Relaxed structures: Pmn21 WTe2(001) on P63/mmc Mg(10-10)

3 cells of WTe2(001) on 4 of Mg(10-10), with [010] along [1-210]; the film is strained by +0.1% and −0.2% in the plane and +0.3% along its normal. The learned potential PET-MAD placed the film on the substrate, for up to three pairs of terminations. DFT then relaxed up to 6 Å on each side of the interface, with the rest of the substrate held and the rest of the film rigid, and the same atoms of each slab alone.

The interface (40 Mg, 24 Te and 12 W atoms), relaxed in r2SCAN+rVV10:
76
Lattice="6.2835 0 0 0 10.473 0 0 0 38.4" pbc="T T F"
Mg 3.138 3.925 6.515
Mg 6.28 3.925 6.515
Mg 3.138 9.161 6.515
Mg 6.28 9.161 6.515
Mg 1.567 1.307 7.279
Mg 4.709 1.307 7.279
Mg 1.567 6.543 7.279
Mg 4.709 6.543 7.279
Mg 1.568 3.926 9.206
Mg 4.71 3.926 9.206
Mg 1.568 9.163 9.206
Mg 4.71 9.163 9.206
Mg 3.14 1.31 10.057
Mg 6.282 1.31 10.057
Mg 3.14 6.546 10.057
Mg 6.282 6.546 10.057
Mg 0 3.927 11.911
Mg 3.142 3.927 11.911
Mg 0 9.164 11.911
Mg 3.142 9.164 11.911
Mg 1.571 1.309 12.818
Mg 4.713 1.309 12.818
Mg 1.571 6.546 12.818
Mg 4.713 6.546 12.818
Mg 1.551 3.926 14.676
Mg 4.691 3.93 14.701
Mg 1.551 9.164 14.676
Mg 4.692 9.159 14.701
Mg 0.014 1.307 15.669
Mg 3.092 1.308 15.678
Mg 3.101 6.545 15.694
Mg 6.272 6.545 15.684
Mg 0.011 3.904 17.512
Mg 3.099 3.907 17.501
Mg 0.011 9.182 17.516
Mg 3.099 9.18 17.501
Mg 4.698 1.306 18.288
Mg 4.692 6.541 18.359
Mg 1.544 6.54 18.583
Mg 1.565 1.311 18.909
Te 4.451 4.794 20.879
Te 4.447 8.246 20.877
Te 4.526 1.283 21.125
Te 1.256 6.522 21.515
Te 1.294 3.027 21.589
Te 1.292 10.012 21.578
W 5.1 3.216 22.944
W 5.071 6.522 22.884
W 5.103 9.821 22.943
W 2.843 4.84 23.073
W 2.842 8.211 23.073
W 2.844 1.274 23.166
Te 0.272 1.28 24.439
Te 0.376 4.825 24.511
Te 0.378 8.219 24.512
Te 3.445 3.075 25.078
Te 3.469 6.523 25.079
Te 3.454 9.964 25.085
Te 6.137 3.031 28.138
Te 6.137 6.522 28.138
Te 6.137 10.013 28.138
Te 3.018 1.28 28.761
Te 3.018 4.771 28.761
Te 3.018 8.261 28.761
W 5.508 1.286 30.114
W 5.508 4.777 30.114
W 5.508 8.268 30.114
W 1.457 3.032 30.326
W 1.457 6.523 30.326
W 1.457 10.014 30.326
Te 3.943 3.036 31.695
Te 3.943 6.527 31.695
Te 3.943 10.018 31.695
Te 0.823 1.286 32.301
Te 0.823 4.777 32.301
Te 0.823 8.268 32.301

The strained slab of Pmn21 WTe2(001) alone (24 Te and 12 W atoms), relaxed in r2SCAN+rVV10:
36
Lattice="6.2835 0 0 0 10.473 0 0 0 25.6" pbc="T T F"
Te 4.072 1.263 7.096
Te 4.082 4.753 7.091
Te 4.078 8.247 7.102
Te 0.889 3.008 7.701
Te 0.891 6.5 7.707
Te 0.887 9.993 7.708
W 4.695 3.012 9.062
W 4.694 6.492 9.063
W 4.691 9.997 9.07
W 2.459 1.261 9.28
W 2.463 4.748 9.274
W 2.459 8.255 9.28
Te 6.263 1.265 10.634
Te 6.265 4.753 10.627
Te 6.26 8.246 10.63
Te 3.074 6.499 11.246
Te 3.081 3.009 11.252
Te 3.07 9.993 11.257
Te 5.827 3.011 14.301
Te 5.827 6.502 14.301
Te 5.827 9.993 14.301
Te 2.708 1.26 14.924
Te 2.708 4.751 14.924
Te 2.708 8.242 14.924
W 5.198 1.266 16.276
W 5.198 4.757 16.276
W 5.198 8.248 16.276
W 1.147 3.012 16.489
W 1.147 6.503 16.489
W 1.147 9.994 16.489
Te 3.632 3.017 17.858
Te 3.632 6.508 17.858
Te 3.632 9.998 17.858
Te 0.513 1.267 18.464
Te 0.513 4.758 18.464
Te 0.513 8.249 18.464
